Relaxed structures: R-3c Fe2O3(0001) on P-3c1 Mg4Ta2O9(0001)

1 cell of Fe2O3(0001) on 1 of Mg4Ta2O9(0001), with [1-210] along [11-20]; the film is strained by +2.9% and +2.9% in the plane and −1.7% along its normal. The learned potential PET-MAD placed the film on the substrate, for up to three pairs of terminations. DFT then relaxed up to 6 Å on each side of the interface, with the rest of the substrate held and the rest of the film rigid, and the same atoms of each slab alone.

The interface (20 Fe, 12 Mg, 57 O and 6 Ta atoms), relaxed in r2SCAN+rVV10:
95
Lattice="5.1353 0 0 -2.5676 4.4473 0 0 0 56" pbc="T T F"
Mg 0 2.961 7.358
O 1.677 0.121 7.745
O 4.188 1.387 7.742
O 1.836 2.927 7.745
Ta 2.567 4.443 8.575
Mg 2.567 1.479 9.107
O 0.747 1.298 10.061
O 3.316 3.148 10.063
O 1.068 4.444 10.061
Mg -0.001 2.964 10.93
Ta 0 0 11.556
O -0.748 1.55 12.376
O 1.6 3.025 12.376
O -0.851 4.32 12.376
Mg 2.568 1.482 13.329
Mg 0 2.965 13.78
O 3.419 0.127 14.733
O 0.968 1.423 14.733
O 3.316 2.897 14.733
Ta 0 0 15.543
Mg 2.568 1.482 16.211
O 1.486 0 17.044
O -0.743 1.287 17.044
O 1.825 3.161 17.044
Mg 0 2.965 17.877
Ta 0 0 18.546
O 0.748 1.55 19.355
O -1.6 3.025 19.355
O 0.851 4.32 19.355
Mg 2.568 1.482 20.309
Mg 0 2.965 20.76
O 1.716 0.127 21.713
O 4.167 1.423 21.713
O 1.819 2.897 21.713
Ta 0 0 22.515
Mg 2.568 1.482 23.186
O 3.652 0.003 24.018
O 0.746 1.284 24.018
O 3.308 3.16 24.018
Mg 0.001 2.964 24.856
Ta -2.566 4.446 25.516
O -0.733 1.56 26.312
O 1.586 3.03 26.312
O -0.847 4.303 26.311
Mg 2.57 1.481 27.229
Fe 0.003 2.963 27.864
O 3.359 0.087 28.612
O 0.969 1.495 28.612
O 3.384 2.86 28.612
Fe -2.564 4.445 29.409
Fe 2.571 1.48 30.036
O 1.579 0.007 30.842
O 4.342 1.356 30.842
O 1.792 3.076 30.842
Fe 0.003 2.962 31.622
Fe -2.564 4.444 32.278
O 0.759 1.613 33.067
O -1.541 2.982 33.067
O 0.793 4.29 33.069
Fe 2.571 1.48 33.852
Fe 0.003 2.962 34.516
O 1.783 0.151 35.302
O 4.117 1.459 35.302
O 1.815 2.827 35.302
Fe -2.563 4.444 36.108
Fe 2.571 1.479 36.751
O 3.594 0.017 37.557
O 0.793 1.325 37.559
O 3.327 3.095 37.557
Fe 0.004 2.962 38.342
Fe -2.564 4.444 39.006
O -0.785 1.633 39.792
O 1.55 2.942 39.791
O -0.753 4.31 39.792
Fe 2.572 1.479 40.598
Fe 0.004 2.962 41.24
O 3.327 0.13 42.047
O 1.026 1.499 42.047
O 3.361 2.808 42.049
Fe -2.564 4.445 42.832
Fe 2.571 1.48 43.496
O -0.753 1.345 44.282
O 1.783 3.116 44.282
O -1.018 4.424 44.281
Fe 0.004 2.961 45.087
Fe -2.565 4.444 45.647
O 0.797 1.589 46.491
O -1.583 2.962 46.494
O 0.796 4.336 46.492
Fe 2.572 1.48 47.475
Fe 0.004 2.962 47.846
O 1.797 0.057 48.672
O 4.193 1.519 48.671
O 1.727 2.864 48.672
Fe -2.563 4.444 48.739

The strained slab of R-3c Fe2O3(0001) alone (20 Fe and 30 O atoms), relaxed in r2SCAN+rVV10:
50
Lattice="5.1353 0 0 -2.5676 4.4473 0 0 0 33.6" pbc="T T F"
O 3.417 0.097 6.748
O 0.956 1.438 6.75
O 3.348 2.898 6.749
Fe 0.006 2.961 6.68
Fe -2.562 4.443 7.56
Fe 2.574 1.478 7.996
O -0.791 1.388 8.945
O 1.765 3.056 8.945
O -0.956 4.435 8.944
Fe 0.006 2.96 9.798
Fe -2.563 4.443 10.389
O 0.761 1.611 11.193
O -1.539 2.98 11.193
O 0.795 4.289 11.195
Fe 2.573 1.478 11.979
Fe 0.005 2.96 12.642
O 1.785 0.149 13.428
O 4.119 1.458 13.428
O 1.817 2.826 13.428
Fe -2.561 4.442 14.234
Fe 2.573 1.477 14.877
O 3.596 0.015 15.683
O 0.795 1.324 15.685
O 3.329 3.094 15.683
Fe 0.006 2.961 16.468
Fe -2.562 4.443 17.132
O -0.783 1.632 17.918
O 1.552 2.94 17.917
O -0.751 4.308 17.918
Fe 2.574 1.477 18.724
Fe 0.006 2.96 19.366
O 3.329 0.129 20.173
O 1.028 1.498 20.173
O 3.363 2.806 20.175
Fe -2.562 4.443 20.958
Fe 2.573 1.478 21.622
O -0.751 1.343 22.408
O 1.785 3.114 22.408
O -1.016 4.423 22.407
Fe 0.006 2.959 23.213
Fe -2.563 4.442 23.773
O 0.799 1.588 24.617
O -1.581 2.961 24.62
O 0.798 4.334 24.619
Fe 2.574 1.478 25.601
Fe 0.006 2.961 25.972
O 1.799 0.055 26.798
O 4.195 1.518 26.797
O 1.729 2.862 26.798
Fe -2.561 4.442 26.865
